Relaxed structures from a DFT study of these cases:
- bis(ethylcyclopentadienyl)ruthenium adsorbed on a full inhibitor layer of acetylacetone (enol) (bound by Hacac → C5H7O2* + ½ H2; 2.5 per nm²) on bare Ru(0001)
- the reaction Ru(EtCp)2 → C14H17Ru* + H* (by C-H scission; Ru(EtCp)2 = bis(ethylcyclopentadienyl)ruthenium) at a full inhibitor layer of acetylacetone (enol) (bound by Hacac → C5H7O2* + ½ H2; 2.5 per nm²) on bare Ru(0001)
- the reaction [C5H6O2]H* + Ru(EtCp)2 → [C5H6O2]Ru(EtCp)* + EtCpH (Ru(EtCp)2 = bis(ethylcyclopentadienyl)ruthenium) at a full inhibitor layer of acetylacetone (enol) (bound by Hacac → C5H7O2* + ½ H2; 2.5 per nm²) on bare Ru(0001)
- bis(ethylcyclopentadienyl)ruthenium adsorbed on a full inhibitor layer of acetylacetone (enol) (bound by Hacac → C5H7O2* + ½ H2; 2.5 per nm²), less one molecule per cell, on bare Ru(0001)
- the reaction Ru(EtCp)2 → C14H17Ru* + H* (by C-H scission; Ru(EtCp)2 = bis(ethylcyclopentadienyl)ruthenium) at a full inhibitor layer of acetylacetone (enol) (bound by Hacac → C5H7O2* + ½ H2; 2.5 per nm²), less one molecule per cell, on bare Ru(0001)
- the reaction [C5H6O2]H* + Ru(EtCp)2 → [C5H6O2]Ru(EtCp)* + EtCpH (Ru(EtCp)2 = bis(ethylcyclopentadienyl)ruthenium) at a full inhibitor layer of acetylacetone (enol) (bound by Hacac → C5H7O2* + ½ H2; 2.5 per nm²), less one molecule per cell, on bare Ru(0001)

They can include metastable forms and reference structures, such as a clean host or a free molecule. Learned potentials proposed many of the starting structures, and made any amorphous part.

A slab (C15H21O6Ru100), relaxed in r2SCAN+rVV10 with the first 50 atoms held:
142
Lattice="13.485 0 0 -6.7425 11.6784 0 0 0 25" pbc="T T F"
Ru 0 1.557 6
Ru 2.697 1.557 6
Ru 5.394 1.557 6
Ru 8.091 1.557 6
Ru 10.788 1.557 6
Ru -1.349 3.893 6
Ru 1.348 3.893 6
Ru 4.045 3.893 6
Ru 6.742 3.893 6
Ru 9.439 3.893 6
Ru -2.697 6.229 6
Ru 0 6.229 6
Ru 2.697 6.229 6
Ru 5.394 6.229 6
Ru 8.091 6.229 6
Ru -4.046 8.564 6
Ru -1.349 8.564 6
Ru 1.348 8.564 6
Ru 4.045 8.564 6
Ru 6.742 8.564 6
Ru -5.394 10.9 6
Ru -2.697 10.9 6
Ru 0 10.9 6
Ru 2.697 10.9 6
Ru 5.394 10.9 6
Ru 1.348 0.779 8.126
Ru 4.045 0.779 8.126
Ru 6.742 0.779 8.126
Ru 9.439 0.779 8.126
Ru 12.136 0.779 8.126
Ru 0 3.114 8.126
Ru 2.697 3.114 8.126
Ru 5.394 3.114 8.126
Ru 8.091 3.114 8.126
Ru 10.788 3.114 8.126
Ru -1.349 5.45 8.126
Ru 1.348 5.45 8.126
Ru 4.045 5.45 8.126
Ru 6.742 5.45 8.126
Ru 9.439 5.45 8.126
Ru -2.697 7.786 8.126
Ru 0 7.786 8.126
Ru 2.697 7.786 8.126
Ru 5.394 7.786 8.126
Ru 8.091 7.786 8.126
Ru -4.046 10.121 8.126
Ru -1.349 10.121 8.126
Ru 1.348 10.121 8.126
Ru 4.045 10.121 8.126
Ru 6.742 10.121 8.126
Ru 5.391 1.561 10.25
Ru -1.345 3.893 10.247
Ru 1.354 3.897 10.241
Ru 4.044 3.896 10.243
Ru 6.748 3.894 10.25
Ru 2.707 6.22 10.245
Ru 5.396 6.226 10.239
Ru -1.354 8.569 10.247
Ru 1.351 8.573 10.247
Ru -2.703 10.904 10.248
Ru 0.012 10.913 10.243
Ru 2.714 10.904 10.227
Ru 0.003 1.553 10.252
Ru 2.692 1.552 10.253
Ru 8.098 1.551 10.261
Ru 10.787 1.552 10.254
Ru 9.439 3.898 10.257
Ru -2.709 6.228 10.25
Ru 0.008 6.218 10.258
Ru 8.091 6.241 10.263
Ru -4.053 8.56 10.256
Ru 4.045 8.559 10.273
Ru 6.742 8.566 10.282
Ru -5.398 10.9 10.252
Ru 5.382 10.905 10.259
Ru 1.338 0.809 12.292
Ru 4.016 0.81 12.282
Ru 6.69 0.781 12.295
Ru 12.166 0.777 12.291
Ru 0.015 3.082 12.286
Ru 2.704 3.068 12.282
Ru 5.373 3.094 12.267
Ru 8.088 3.11 12.32
Ru 10.839 3.106 12.279
Ru -1.332 5.433 12.272
Ru 6.745 5.423 12.278
Ru -2.655 7.78 12.297
Ru -0.012 7.788 12.252
Ru 2.673 7.806 12.302
Ru 5.373 7.769 12.329
Ru -1.354 10.138 12.261
Ru 1.306 10.101 12.317
Ru 4.064 10.129 12.29
Ru -4.03 10.154 12.31
Ru 6.695 10.157 12.318
Ru 4.088 5.375 12.434
Ru 9.476 5.426 12.352
Ru 1.3 5.456 12.361
Ru 8.069 7.815 12.41
Ru 9.494 0.803 12.462
O 6.766 0.652 14.4
C 4.803 5.809 14.433
C 2.312 6.236 14.45
O 2.564 7.548 14.402
O -2.77 7.73 14.413
C 0.777 10.066 14.447
H 6.696 10.619 14.432
C 1.036 11.469 14.443
C 9.391 1.725 14.458
O 8.292 2.627 14.505
H 6.866 5.088 14.543
C 3.455 5.344 14.52
C 9.776 5.544 14.517
C 0.98 5.752 14.541
C -3.861 6.963 14.462
O 5.04 7.211 14.526
C 8.204 9.023 14.457
O -4.123 9.801 14.475
C 9.121 0.326 14.562
H 7.489 2.004 14.58
H 11.017 3.171 14.607
H 4.098 7.592 14.595
C 8.334 7.614 14.568
H -3.368 9.106 14.553
H -0.254 9.807 14.703
H -2.715 5.246 14.844
H 0.227 6.489 14.813
H 3.282 4.345 14.909
H 1.519 9.409 14.891
H 0.835 4.769 14.977
H 8.978 4.972 14.981
H 7.509 7.068 15.003
C 7.039 9.75 15.04
H 3.139 11.356 14.985
C 10.597 2.301 15.135
H 5.636 3.956 15.094
C 5.9 5.015 15.073
H 11.388 1.555 15.2
H 6.202 9.078 15.206
H 7.357 10.204 15.986
H 10.321 2.645 16.14
H 6.071 5.368 16.099

A slab (C29H39O6Ru101), relaxed in r2SCAN+rVV10 with the first 50 atoms held:
175
Lattice="13.485 0 0 -6.7425 11.6784 0 0 0 27.5" pbc="T T F"
Ru 0 1.557 6
Ru 2.697 1.557 6
Ru 5.394 1.557 6
Ru 8.091 1.557 6
Ru 10.788 1.557 6
Ru -1.349 3.893 6
Ru 1.348 3.893 6
Ru 4.045 3.893 6
Ru 6.742 3.893 6
Ru 9.439 3.893 6
Ru -2.697 6.229 6
Ru 0 6.229 6
Ru 2.697 6.229 6
Ru 5.394 6.229 6
Ru 8.091 6.229 6
Ru -4.046 8.564 6
Ru -1.349 8.564 6
Ru 1.348 8.564 6
Ru 4.045 8.564 6
Ru 6.742 8.564 6
Ru -5.394 10.9 6
Ru -2.697 10.9 6
Ru 0 10.9 6
Ru 2.697 10.9 6
Ru 5.394 10.9 6
Ru 1.348 0.779 8.126
Ru 4.045 0.779 8.126
Ru 6.742 0.779 8.126
Ru 9.439 0.779 8.126
Ru 12.136 0.779 8.126
Ru 0 3.114 8.126
Ru 2.697 3.114 8.126
Ru 5.394 3.114 8.126
Ru 8.091 3.114 8.126
Ru 10.788 3.114 8.126
Ru -1.349 5.45 8.126
Ru 1.348 5.45 8.126
Ru 4.045 5.45 8.126
Ru 6.742 5.45 8.126
Ru 9.439 5.45 8.126
Ru -2.697 7.786 8.126
Ru 0 7.786 8.126
Ru 2.697 7.786 8.126
Ru 5.394 7.786 8.126
Ru 8.091 7.786 8.126
Ru -4.046 10.121 8.126
Ru -1.349 10.121 8.126
Ru 1.348 10.121 8.126
Ru 4.045 10.121 8.126
Ru 6.742 10.121 8.126
Ru 5.392 1.57 10.229
Ru 1.346 3.895 10.237
Ru 6.742 3.896 10.247
Ru -2.709 6.226 10.248
Ru 2.709 6.22 10.244
Ru 5.395 6.225 10.236
Ru -4.049 8.557 10.248
Ru -1.353 8.567 10.244
Ru 1.348 8.577 10.243
Ru -2.706 10.908 10.249
Ru 0.012 10.91 10.235
Ru 2.712 10.906 10.227
Ru 0.015 1.544 10.255
Ru 2.691 1.541 10.258
Ru 10.787 1.549 10.262
Ru 8.1 1.551 10.257
Ru -1.344 3.889 10.265
Ru 4.039 3.9 10.256
Ru 9.44 3.893 10.257
Ru 0.007 6.218 10.252
Ru 8.09 6.234 10.251
Ru 4.046 8.561 10.263
Ru 6.745 8.563 10.275
Ru -5.394 10.898 10.254
Ru 5.387 10.908 10.261
Ru 4.07 0.816 12.291
Ru 6.679 0.776 12.274
Ru 12.14 0.765 12.297
Ru -0.006 3.099 12.301
Ru 2.712 3.11 12.279
Ru 5.37 3.102 12.265
Ru 8.07 3.11 12.312
Ru 10.824 3.103 12.28
Ru -1.335 5.436 12.271
Ru 6.742 5.425 12.275
Ru 9.476 5.416 12.348
Ru 1.304 5.485 12.337
Ru -2.656 7.774 12.29
Ru -0.015 7.781 12.251
Ru 2.68 7.827 12.287
Ru 5.377 7.778 12.313
Ru -4.016 10.114 12.324
Ru -1.35 10.134 12.258
Ru 1.299 10.106 12.314
Ru 4.059 10.14 12.283
Ru 6.684 10.132 12.313
Ru 1.307 0.831 12.443
Ru 8.066 7.799 12.396
Ru 9.484 0.809 12.488
Ru 4.085 5.386 12.468
H 2.718 0.092 13.271
H 6.59 10.441 14.281
O 6.706 0.634 14.372
C 1.053 1.499 14.419
C 4.812 5.898 14.435
C 2.334 6.391 14.431
O -2.776 7.663 14.414
O 2.624 7.692 14.393
C 8.177 8.904 14.425
O -4.15 9.672 14.436
C 0.746 10.064 14.441
C 0.99 11.467 14.435
C 9.298 1.758 14.471
H 7.39 2.006 14.546
O 8.183 2.641 14.485
C 3.453 5.478 14.546
C 9.801 5.468 14.519
C 0.97 5.97 14.457
C -3.858 6.877 14.456
O 5.081 7.295 14.494
H -3.39 8.966 14.526
C 9.058 0.353 14.582
H 2.788 2.898 14.576
H 10.979 3.153 14.621
H 6.842 5.084 14.562
C 8.324 7.503 14.552
H 4.146 7.696 14.571
H 0.257 6.759 14.708
H -0.286 9.794 14.686
H -2.684 5.18 14.835
H 0.737 5.007 14.897
H 1.49 9.414 14.889
C 1.855 2.547 15.02
H 3.266 4.528 15.014
H 9.006 4.882 14.969
H 7.509 6.942 14.98
C 7.001 9.64 14.953
H 3.078 11.405 15.032
C 5.88 5.084 15.102
C 10.463 2.362 15.184
H 5.565 4.043 15.158
H 6.195 8.964 15.212
H 12.807 0.426 15.345
C 0.077 1.194 15.43
H 11.202 1.597 15.389
H -2.41 11.051 15.57
H 5.234 1.954 15.731
H 7.323 10.243 15.81
H 10.123 2.805 16.128
H 6.072 5.46 16.116
C 1.308 2.964 16.294
Ru 2.035 0.96 16.453
C 0.189 2.098 16.53
C -2.914 11.364 16.473
C 5.149 1.905 16.82
H 1.601 5.03 16.779
H -4.349 9.701 16.912
H 6.822 0.552 17.075
H 7.27 2.262 17.137
C 4.089 0.912 17.163
H 4.846 2.896 17.173
C 1.788 4.047 17.222
C -3.951 10.67 17.166
H 2.875 3.972 17.329
C 6.505 1.536 17.424
H -0.456 2.121 17.397
C 3.197 0.964 18.281
C -4.347 11.461 18.282
H 6.452 1.506 18.515
H 0.06 4.225 18.52
C 1.127 4.009 18.595
H 3.148 1.77 18.999
H -5.109 11.207 19.003
H 1.237 3.029 19.064
H 1.569 4.757 19.254

A slab (C29H39O6Ru101), relaxed in r2SCAN+rVV10 with the first 50 atoms held:
175
Lattice="13.485 0 0 -6.7425 11.6784 0 0 0 27.5" pbc="T T F"
Ru 0 1.557 6
Ru 2.697 1.557 6
Ru 5.394 1.557 6
Ru 8.091 1.557 6
Ru 10.788 1.557 6
Ru -1.349 3.893 6
Ru 1.348 3.893 6
Ru 4.045 3.893 6
Ru 6.742 3.893 6
Ru 9.439 3.893 6
Ru -2.697 6.229 6
Ru 0 6.229 6
Ru 2.697 6.229 6
Ru 5.394 6.229 6
Ru 8.091 6.229 6
Ru -4.046 8.564 6
Ru -1.349 8.564 6
Ru 1.348 8.564 6
Ru 4.045 8.564 6
Ru 6.742 8.564 6
Ru -5.394 10.9 6
Ru -2.697 10.9 6
Ru 0 10.9 6
Ru 2.697 10.9 6
Ru 5.394 10.9 6
Ru 1.348 0.779 8.126
Ru 4.045 0.779 8.126
Ru 6.742 0.779 8.126
Ru 9.439 0.779 8.126
Ru 12.136 0.779 8.126
Ru 0 3.114 8.126
Ru 2.697 3.114 8.126
Ru 5.394 3.114 8.126
Ru 8.091 3.114 8.126
Ru 10.788 3.114 8.126
Ru -1.349 5.45 8.126
Ru 1.348 5.45 8.126
Ru 4.045 5.45 8.126
Ru 6.742 5.45 8.126
Ru 9.439 5.45 8.126
Ru -2.697 7.786 8.126
Ru 0 7.786 8.126
Ru 2.697 7.786 8.126
Ru 5.394 7.786 8.126
Ru 8.091 7.786 8.126
Ru -4.046 10.121 8.126
Ru -1.349 10.121 8.126
Ru 1.348 10.121 8.126
Ru 4.045 10.121 8.126
Ru 6.742 10.121 8.126
Ru 2.689 1.544 10.246
Ru 5.388 1.564 10.246
Ru 1.343 3.903 10.238
Ru 6.75 3.902 10.241
Ru -2.712 6.231 10.246
Ru 0.006 6.219 10.248
Ru 2.709 6.223 10.241
Ru 5.397 6.224 10.236
Ru 8.086 6.233 10.245
Ru -1.351 8.572 10.249
Ru 1.347 8.581 10.244
Ru -5.392 10.902 10.246
Ru -2.708 10.897 10.245
Ru 0.009 10.911 10.236
Ru 2.711 10.905 10.224
Ru 0.021 1.548 10.268
Ru 10.788 1.548 10.265
Ru 8.099 1.552 10.256
Ru -1.344 3.889 10.261
Ru 4.043 3.907 10.251
Ru 9.44 3.894 10.255
Ru -4.054 8.56 10.26
Ru 4.052 8.564 10.264
Ru 6.749 8.562 10.272
Ru 5.388 10.908 10.269
Ru 4.021 0.782 12.288
Ru 6.682 0.782 12.276
Ru 12.15 0.767 12.313
Ru 0.003 3.099 12.331
Ru 2.718 3.113 12.263
Ru 5.383 3.118 12.275
Ru 8.075 3.116 12.311
Ru 10.808 3.103 12.276
Ru -1.34 5.436 12.261
Ru 6.742 5.427 12.274
Ru 9.486 5.417 12.342
Ru 1.313 5.512 12.327
Ru -2.653 7.785 12.283
Ru -0.006 7.768 12.26
Ru 2.699 7.845 12.279
Ru 5.392 7.774 12.317
Ru -4.048 10.142 12.314
Ru -1.357 10.146 12.261
Ru 1.289 10.112 12.312
Ru 4.068 10.141 12.286
Ru 6.695 10.129 12.296
Ru 1.316 0.828 12.399
Ru 8.07 7.818 12.437
Ru 9.469 0.805 12.477
Ru 4.083 5.404 12.468
H 4.084 2.348 13.359
C 0.62 1.633 14.221
O 6.681 0.67 14.383
H 1.526 3.698 14.393
C 0.92 6.224 14.381
C 2.326 6.504 14.42
C -3.729 6.844 14.444
O -2.685 7.672 14.397
O 2.701 7.78 14.393
C 0.69 10.087 14.428
C 0.952 11.489 14.437
C 9.284 1.756 14.454
H 7.38 2.026 14.549
O 8.181 2.653 14.484
C 9.965 5.439 14.487
C 3.383 5.513 14.544
C 4.77 5.87 14.454
O 5.104 7.253 14.501
C 8.197 8.803 14.455
H -3.382 9.028 14.534
O -4.175 9.667 14.464
H 6.34 9.966 14.472
C 9.029 0.354 14.571
H 11.003 3.113 14.574
H 0.308 7.119 14.567
C 8.434 7.411 14.559
H 4.188 7.703 14.575
H 6.775 5.036 14.661
H -0.347 9.832 14.669
H -2.502 5.164 14.763
C 0.93 2.924 14.852
H 0.531 5.358 14.896
H 1.425 9.428 14.88
H 3.144 4.547 14.977
H 9.196 4.833 14.959
H 7.659 6.801 15
H -2.69 11.384 15.003
H 3.045 11.399 15.018
C 10.472 2.334 15.143
C 7.019 9.408 15.145
H 5.474 4.001 15.207
C 5.797 5.04 15.166
H 6.246 11.62 15.176
C -0.078 0.923 15.273
H 11.19 1.545 15.324
H 4.669 2.233 15.483
H 6.406 8.631 15.592
C 3.768 0.25 15.891
H 7.382 10.108 15.899
Ru 1.905 1.42 16.064
C 4.091 1.611 16.146
H 10.168 2.784 16.097
C 0.401 2.992 16.189
H 5.945 5.415 16.188
C -0.206 1.727 16.439
H -0.339 4.89 16.793
C -3.746 11.446 16.989
C 0.412 4.162 17.125
H 1.375 4.678 17.054
H -4.134 10.446 17.101
H 3.721 4.111 17.341
H -0.703 1.433 17.352
C 3.536 1.995 17.404
C 2.853 0.843 17.924
H 5.938 3.167 18.05
C 3.771 3.305 18.081
C 0.116 3.787 18.573
H -0.91 3.433 18.685
C 5.137 3.338 18.773
H 2.981 3.499 18.811
H 2.327 0.797 18.867
H 0.781 2.992 18.915
H 0.242 4.649 19.229
H 5.309 4.302 19.254
H 5.206 2.558 19.533

A slab (C15H21O6Ru100), relaxed in r2SCAN+rVV10 with the first 50 atoms held:
142
Lattice="13.485 0 0 -6.7425 11.6784 0 0 0 25" pbc="T T F"
Ru 0 1.557 6
Ru 2.697 1.557 6
Ru 5.394 1.557 6
Ru 8.091 1.557 6
Ru 10.788 1.557 6
Ru -1.349 3.893 6
Ru 1.348 3.893 6
Ru 4.045 3.893 6
Ru 6.742 3.893 6
Ru 9.439 3.893 6
Ru -2.697 6.229 6
Ru 0 6.229 6
Ru 2.697 6.229 6
Ru 5.394 6.229 6
Ru 8.091 6.229 6
Ru -4.046 8.564 6
Ru -1.349 8.564 6
Ru 1.348 8.564 6
Ru 4.045 8.564 6
Ru 6.742 8.564 6
Ru -5.394 10.9 6
Ru -2.697 10.9 6
Ru 0 10.9 6
Ru 2.697 10.9 6
Ru 5.394 10.9 6
Ru 1.348 0.779 8.126
Ru 4.045 0.779 8.126
Ru 6.742 0.779 8.126
Ru 9.439 0.779 8.126
Ru 12.136 0.779 8.126
Ru 0 3.114 8.126
Ru 2.697 3.114 8.126
Ru 5.394 3.114 8.126
Ru 8.091 3.114 8.126
Ru 10.788 3.114 8.126
Ru -1.349 5.45 8.126
Ru 1.348 5.45 8.126
Ru 4.045 5.45 8.126
Ru 6.742 5.45 8.126
Ru 9.439 5.45 8.126
Ru -2.697 7.786 8.126
Ru 0 7.786 8.126
Ru 2.697 7.786 8.126
Ru 5.394 7.786 8.126
Ru 8.091 7.786 8.126
Ru -4.046 10.121 8.126
Ru -1.349 10.121 8.126
Ru 1.348 10.121 8.126
Ru 4.045 10.121 8.126
Ru 6.742 10.121 8.126
Ru 5.391 1.561 10.249
Ru -1.345 3.893 10.247
Ru 1.353 3.897 10.241
Ru 4.044 3.896 10.243
Ru 6.749 3.895 10.25
Ru 2.707 6.22 10.246
Ru 5.396 6.226 10.238
Ru -1.354 8.568 10.247
Ru 1.351 8.573 10.247
Ru -2.705 10.905 10.249
Ru 0.012 10.912 10.242
Ru 2.714 10.904 10.226
Ru 0.003 1.554 10.253
Ru 2.692 1.553 10.252
Ru 8.099 1.551 10.261
Ru 10.787 1.552 10.252
Ru 9.439 3.898 10.257
Ru -2.709 6.228 10.25
Ru 0.008 6.218 10.258
Ru 8.091 6.242 10.264
Ru -4.053 8.56 10.258
Ru 4.044 8.558 10.273
Ru 6.742 8.566 10.281
Ru -5.398 10.899 10.252
Ru 5.383 10.904 10.259
Ru 1.337 0.805 12.293
Ru 4.015 0.812 12.282
Ru 6.69 0.781 12.295
Ru 12.168 0.773 12.292
Ru 0.015 3.083 12.287
Ru 2.704 3.068 12.282
Ru 5.373 3.094 12.267
Ru 8.088 3.109 12.32
Ru 10.839 3.106 12.279
Ru -1.332 5.433 12.271
Ru 6.746 5.424 12.279
Ru 9.477 5.425 12.35
Ru -2.654 7.779 12.296
Ru -0.012 7.788 12.252
Ru 2.673 7.806 12.303
Ru 5.374 7.772 12.329
Ru -1.354 10.139 12.261
Ru 1.306 10.101 12.316
Ru 4.069 10.13 12.29
Ru -4.031 10.154 12.313
Ru 6.694 10.156 12.308
Ru 4.088 5.375 12.434
Ru 1.3 5.455 12.362
Ru 8.067 7.822 12.418
Ru 9.495 0.803 12.462
O 6.766 0.653 14.399
C 4.807 5.811 14.432
C 2.317 6.238 14.449
O 2.569 7.55 14.402
O -2.762 7.725 14.411
C 0.774 10.066 14.444
C 1.035 11.469 14.442
C 9.393 1.722 14.458
O 8.295 2.626 14.505
H 6.871 5.089 14.533
C 3.46 5.345 14.521
C 9.782 5.539 14.514
C 0.985 5.754 14.541
C -3.854 6.959 14.462
O 5.045 7.212 14.525
C 8.21 9.02 14.468
O -4.115 9.798 14.478
C 9.12 0.324 14.562
H 7.491 2.005 14.58
H 11.022 3.165 14.61
H 4.104 7.594 14.596
C 8.344 7.61 14.574
H -3.36 9.103 14.552
H 6.782 10.663 14.565
H -0.258 9.809 14.7
H -2.708 5.24 14.838
H 0.233 6.491 14.816
H 3.287 4.347 14.91
H 1.513 9.407 14.889
H 0.841 4.771 14.978
H 8.985 4.968 14.981
H 7.52 7.064 15.012
H 3.138 11.353 14.983
C 10.599 2.296 15.136
H 5.643 3.958 15.092
C 5.907 5.017 15.068
C 7.065 9.741 15.104
H 11.389 1.548 15.2
H 6.198 9.093 15.197
H 10.324 2.638 16.142
H 6.084 5.371 16.092
H 7.389 10.076 16.097

A slab (C29H39O6Ru101), relaxed in r2SCAN+rVV10 with the first 50 atoms held:
175
Lattice="13.485 0 0 -6.7425 11.6784 0 0 0 27.5" pbc="T T F"
Ru 0 1.557 6
Ru 2.697 1.557 6
Ru 5.394 1.557 6
Ru 8.091 1.557 6
Ru 10.788 1.557 6
Ru -1.349 3.893 6
Ru 1.348 3.893 6
Ru 4.045 3.893 6
Ru 6.742 3.893 6
Ru 9.439 3.893 6
Ru -2.697 6.229 6
Ru 0 6.229 6
Ru 2.697 6.229 6
Ru 5.394 6.229 6
Ru 8.091 6.229 6
Ru -4.046 8.564 6
Ru -1.349 8.564 6
Ru 1.348 8.564 6
Ru 4.045 8.564 6
Ru 6.742 8.564 6
Ru -5.394 10.9 6
Ru -2.697 10.9 6
Ru 0 10.9 6
Ru 2.697 10.9 6
Ru 5.394 10.9 6
Ru 1.348 0.779 8.126
Ru 4.045 0.779 8.126
Ru 6.742 0.779 8.126
Ru 9.439 0.779 8.126
Ru 12.136 0.779 8.126
Ru 0 3.114 8.126
Ru 2.697 3.114 8.126
Ru 5.394 3.114 8.126
Ru 8.091 3.114 8.126
Ru 10.788 3.114 8.126
Ru -1.349 5.45 8.126
Ru 1.348 5.45 8.126
Ru 4.045 5.45 8.126
Ru 6.742 5.45 8.126
Ru 9.439 5.45 8.126
Ru -2.697 7.786 8.126
Ru 0 7.786 8.126
Ru 2.697 7.786 8.126
Ru 5.394 7.786 8.126
Ru 8.091 7.786 8.126
Ru -4.046 10.121 8.126
Ru -1.349 10.121 8.126
Ru 1.348 10.121 8.126
Ru 4.045 10.121 8.126
Ru 6.742 10.121 8.126
Ru 2.692 1.56 10.25
Ru 5.393 1.563 10.246
Ru 1.353 3.896 10.241
Ru 4.042 3.896 10.243
Ru 6.745 3.893 10.247
Ru 2.707 6.222 10.248
Ru 5.393 6.226 10.24
Ru -1.354 8.569 10.249
Ru 1.351 8.574 10.25
Ru -2.711 10.9 10.244
Ru 0.008 10.915 10.242
Ru 2.712 10.907 10.228
Ru -0.001 1.556 10.251
Ru 8.098 1.551 10.264
Ru 10.785 1.553 10.253
Ru -1.346 3.893 10.251
Ru 9.44 3.895 10.254
Ru -2.708 6.231 10.25
Ru 0.006 6.221 10.258
Ru 8.09 6.236 10.263
Ru -4.051 8.563 10.256
Ru 4.045 8.557 10.28
Ru 6.742 8.566 10.278
Ru -5.392 10.893 10.251
Ru 5.386 10.906 10.256
Ru 1.339 0.78 12.298
Ru 4.009 0.797 12.284
Ru 6.684 0.78 12.303
Ru 12.175 0.765 12.302
Ru 0.012 3.087 12.288
Ru 2.7 3.074 12.283
Ru 5.374 3.098 12.268
Ru 8.086 3.113 12.321
Ru 10.839 3.106 12.281
Ru -1.339 5.43 12.272
Ru 6.742 5.422 12.274
Ru 9.456 5.433 12.341
Ru -2.672 7.799 12.309
Ru -0.013 7.794 12.253
Ru 2.671 7.806 12.308
Ru 5.39 7.786 12.335
Ru -1.38 10.142 12.264
Ru 1.308 10.105 12.314
Ru 4.081 10.132 12.294
Ru -4.042 10.163 12.293
Ru 6.713 10.156 12.299
Ru 4.083 5.377 12.444
Ru 1.296 5.454 12.362
Ru 8.092 7.83 12.364
Ru 9.498 0.809 12.468
O 6.785 0.649 14.417
C 4.795 5.825 14.436
C -3.849 7.051 14.449
O 2.544 7.545 14.41
O -2.705 7.683 14.37
C 0.814 10.068 14.447
C 1.065 11.471 14.448
C 9.408 1.739 14.457
O 8.302 2.635 14.515
C 3.451 5.347 14.529
C 9.656 5.609 14.499
C 0.972 5.736 14.541
C 2.301 6.23 14.454
O 5.032 7.225 14.542
C 9.144 0.338 14.567
H 7.506 2.005 14.575
H 11.008 3.21 14.635
H 6.869 5.157 14.553
H 4.094 7.608 14.601
C 8.39 7.804 14.593
H -0.218 9.802 14.681
H 1.692 0.41 14.765
H 4.397 0.517 14.807
H -2.856 5.242 14.821
H 0.207 6.464 14.803
H 7.503 7.212 14.801
H 3.286 4.345 14.918
H 1.556 9.411 14.89
H 6.791 10.463 14.87
H 5.662 3.973 15.039
H 0.832 4.75 14.975
H 8.83 5.11 14.996
H 3.171 11.371 14.979
C 10.607 2.321 15.143
C 5.901 5.038 15.068
H 11.411 1.585 15.183
C -5.134 9.076 15.267
H 6.215 8.933 15.538
C 2.291 0.808 15.579
C 3.727 0.838 15.597
O -4.074 9.664 15.623
C 7.017 9.665 15.6
H 6.053 5.358 16.109
H -1.597 8.727 16.079
H 10.329 2.633 16.158
H 5.97 2.333 16.529
H 7.062 10.137 16.584
C 1.795 1.286 16.813
C 4.133 1.36 16.856
H 0.757 1.397 17.088
H 0.207 7.321 17.092
C -1.265 8.912 17.106
H -0.5 9.693 17.071
H 6.141 0.735 17.173
Ru -3.734 11.146 17.159
C 5.544 1.647 17.268
H -4.018 8.028 17.262
C 2.937 1.602 17.619
H -1.397 6.8 17.607
C -0.673 7.615 17.667
C -2.432 9.395 17.89
C -3.676 8.563 18.146
H 2.906 1.999 18.623
C -4.588 9.681 18.608
C 5.683 2.258 18.656
H 5.159 3.213 18.716
H -0.375 7.731 18.713
H 7.842 9.556 18.813
C -2.445 10.488 18.775
H 6.733 2.439 18.889
H -3.502 7.814 18.936
H -1.596 11.109 19.022
C -3.794 10.669 19.241
H 5.275 1.609 19.434
H -4.129 11.42 19.941
